Relaxed structures: F-43m SiC(110) on Fm-3m CeO2(110)

3 cells of SiC(110) on 2 of CeO2(110), with [1-1-2] along [001]; the film is strained by +1.8% and +1.8% in the plane and −0.4% along its normal. The learned potential PET-MAD placed the film on the substrate, for up to three pairs of terminations. DFT then relaxed up to 6 Å on each side of the interface, with the rest of the substrate held and the rest of the film rigid, and the same atoms of each slab alone.

The interface (36 C, 20 Ce, 40 O and 36 Si atoms), relaxed in r2SCAN+rVV10:
132
Lattice="0 5.4222 0 -7.6681 0 0 0 0 50.4" pbc="T T F"
O -3.834 1.415 7.083
O 0 1.415 7.083
O -3.843 3.987 7.088
O -0.008 3.987 7.088
Ce -5.75 2.706 7.212
Ce -1.916 2.706 7.212
Ce -3.833 5.419 8.847
Ce 0.001 5.419 8.847
O -5.748 1.36 8.958
O -1.915 1.36 8.958
O -5.751 4.057 8.959
O -1.917 4.057 8.959
O -3.833 1.354 10.875
O 0.001 1.354 10.875
Ce -5.751 2.711 10.919
Ce -1.917 2.711 10.919
O -3.835 4.06 10.874
O -0.001 4.06 10.874
Ce -3.834 0 12.783
Ce 0 0 12.783
O -5.751 1.355 12.783
O -1.917 1.355 12.783
O -5.751 4.067 12.783
O -1.917 4.067 12.783
O -3.834 1.355 14.7
O 0 1.355 14.7
Ce -5.751 2.711 14.7
Ce -1.917 2.711 14.7
O -3.834 4.067 14.7
O 0 4.067 14.7
Ce -3.834 0 16.617
Ce 0 0 16.617
O -5.751 1.355 16.617
O -1.917 1.355 16.617
O -5.751 4.067 16.617
O -1.917 4.067 16.617
O -3.834 1.355 18.534
O 0 1.355 18.534
Ce -5.751 2.711 18.534
Ce -1.917 2.711 18.534
O -3.834 4.067 18.534
O 0 4.067 18.534
O -5.761 1.368 20.406
O -1.941 4.05 20.381
Ce -3.813 5.411 20.443
Ce -0.004 5.418 20.444
O -1.913 1.34 20.539
O -5.716 4.083 20.509
Ce -5.782 2.786 22.344
O -0.164 4.064 22.301
O -7.533 1.377 22.426
O -4.011 1.38 22.402
Ce -1.87 2.616 22.411
O -3.579 4.059 22.482
O -5.752 4.401 23.788
O -1.988 0.888 23.992
Ce -3.98 0.087 24.204
Ce 0 5.414 24.303
O -5.675 1.483 24.954
O -0.741 3.461 24.977
Si -0.998 2.765 26.463
Si -6.029 1.066 26.562
C -0.22 1.07 26.572
C -2.844 2.83 26.597
C -5.305 4.772 26.644
Si -3.584 4.397 26.96
Si -0.871 0.127 28.019
C -0.275 3.745 27.992
Si -6.047 3.759 28.026
C -2.776 0.151 28.096
Si -3.485 1.915 28.054
C -5.373 1.985 28.059
Si -6.026 1.041 29.589
C -0.26 1.032 29.594
C -2.821 2.829 29.61
Si -0.903 2.835 29.561
Si -3.467 4.628 29.65
C -5.384 4.659 29.603
C -2.812 0.137 31.145
Si -0.896 0.128 31.12
C -5.374 1.944 31.129
Si -3.462 1.933 31.134
Si -6.025 3.743 31.126
C -0.266 3.744 31.117
Si -6.018 1.03 32.662
C -0.262 1.036 32.662
C -2.818 2.844 32.662
Si -0.906 2.838 32.662
Si -3.462 4.645 32.662
C -5.374 4.651 32.662
C -2.818 0.133 34.194
Si -0.906 0.127 34.194
C -5.374 1.94 34.194
Si -3.462 1.934 34.194
Si -6.018 3.741 34.194
C -0.262 3.748 34.194
Si -6.018 1.03 35.726
C -0.262 1.036 35.726
C -2.818 2.844 35.726
Si -0.906 2.838 35.726
Si -3.462 4.645 35.726
C -5.374 4.651 35.726
C -2.818 0.133 37.258
Si -0.906 0.127 37.258
C -5.374 1.94 37.258
Si -3.462 1.934 37.258
Si -6.018 3.741 37.258
C -0.262 3.748 37.258
Si -6.018 1.033 38.789
C -0.261 1.041 38.787
C -2.817 2.848 38.787
Si -0.905 2.841 38.789
Si -3.462 4.648 38.789
C -5.373 4.656 38.787
C -2.822 0.131 40.321
Si -0.909 0.125 40.296
C -5.378 1.938 40.321
Si -3.465 1.933 40.296
Si -6.021 3.74 40.296
C -0.266 3.746 40.321
Si -6.019 1.031 41.898
C -0.244 1.063 41.868
Si -0.906 2.838 41.898
C -2.8 2.87 41.868
Si -3.462 4.646 41.898
C -5.356 4.678 41.868
Si -3.593 1.75 43.111
Si -6.149 3.557 43.111
Si -1.037 5.364 43.111
C -2.782 0.184 43.33
C -5.338 1.991 43.33
C -0.226 3.799 43.33

The strained slab of F-43m SiC(110) alone (36 C and 36 Si atoms), relaxed in r2SCAN+rVV10:
72
Lattice="0 5.4222 0 -7.6681 0 0 0 0 30.24" pbc="T T F"
C -0.224 1.067 6.735
C -2.78 2.874 6.735
C -5.336 4.682 6.735
Si -6.133 0.843 6.944
Si -1.021 2.651 6.943
Si -3.577 4.458 6.944
C -2.794 0.143 8.205
Si -0.899 0.112 8.17
Si -3.455 1.919 8.17
C -5.35 1.95 8.204
Si -6.011 3.727 8.17
C -0.238 3.758 8.204
Si -6.018 1.005 9.769
C -0.263 1.01 9.757
C -2.819 2.817 9.758
Si -0.906 2.812 9.769
C -5.376 4.625 9.758
Si -3.462 4.619 9.77
C -2.812 0.117 11.289
Si -0.899 0.111 11.286
C -5.368 1.924 11.289
Si -3.455 1.919 11.286
Si -6.011 3.726 11.286
C -0.256 3.732 11.289
Si -6.013 1.011 12.822
C -0.257 1.018 12.822
C -2.813 2.825 12.822
Si -0.901 2.819 12.822
C -5.369 4.632 12.822
Si -3.457 4.626 12.822
C -2.813 0.114 14.354
Si -0.901 0.108 14.354
C -5.369 1.921 14.354
Si -3.457 1.915 14.354
Si -6.013 3.722 14.354
C -0.257 3.729 14.354
Si -6.013 1.011 15.886
C -0.257 1.018 15.886
C -2.813 2.825 15.886
Si -0.901 2.819 15.886
C -5.369 4.632 15.886
Si -3.457 4.626 15.886
C -2.813 0.114 17.418
Si -0.901 0.108 17.418
C -5.369 1.921 17.418
Si -3.457 1.915 17.418
Si -6.013 3.722 17.418
C -0.257 3.729 17.418
Si -6.013 1.014 18.948
C -0.256 1.022 18.947
C -2.812 2.829 18.947
Si -0.901 2.822 18.948
C -5.368 4.637 18.947
Si -3.457 4.629 18.948
C -2.817 0.112 20.48
Si -0.904 0.106 20.456
C -5.373 1.919 20.48
Si -3.46 1.914 20.456
Si -6.016 3.721 20.456
C -0.261 3.727 20.48
C -0.239 1.044 22.028
C -2.795 2.851 22.028
C -5.351 4.659 22.028
Si -6.014 1.012 22.057
Si -0.901 2.819 22.057
Si -3.458 4.627 22.057
Si -3.588 1.731 23.271
Si -6.144 3.538 23.271
Si -1.032 5.346 23.271
C -2.777 0.165 23.49
C -5.333 1.972 23.49
C -0.221 3.78 23.49
